Relaxed crystal structures

TbCrO3 (Pnma), relaxed in r2SCAN+U:
{"group": "Pnma", "cell": {"a": 5.535, "b": 7.562, "c": 5.259}, "sites": [["Tb", "4c", 0.0659, 0.25, 0.4824], ["Cr", "4a", 0, 0, 0], ["O", "4c", 0.4669, 0.25, 0.6031], ["O", "8d", 0.1996, 0.553, 0.6954]]}

Cr4HO6 (R3), relaxed in r2SCAN+U:
{"group": "R3", "cell": {"a": 5.098, "c": 13.071}, "sites": [["Cr", "3a", 0, 0, 0.349], ["Cr", "3a", 0, 0, 0.1406], ["Cr", "3a", 0, 0, 0.6333], ["Cr", "3a", 0, 0, 0.8394], ["O", "9b", 0.2995, 0.0074, 0.2413], ["O", "9b", 0.6993, -0.0136, 0.7362], ["H", "3a", 0, 0, 0.4709]]}

Sm2AlCrO6 (P21/c), relaxed in r2SCAN+U:
{"group": "P2_1/n", "cell": {"a": 5.326, "b": 5.416, "c": 7.567, "beta": 90.06}, "sites": [["Sm", "4e", 0.9894, 0.0457, 0.2499], ["Cr", "2c", 0, 0.5, 0], ["Al", "2b", 0.5, 0, 0], ["O", "4e", 0.0801, 0.4816, 0.2556], ["O", "4e", 0.7057, 0.2837, 0.0434], ["O", "4e", 0.7832, 0.7935, 0.0422]]}
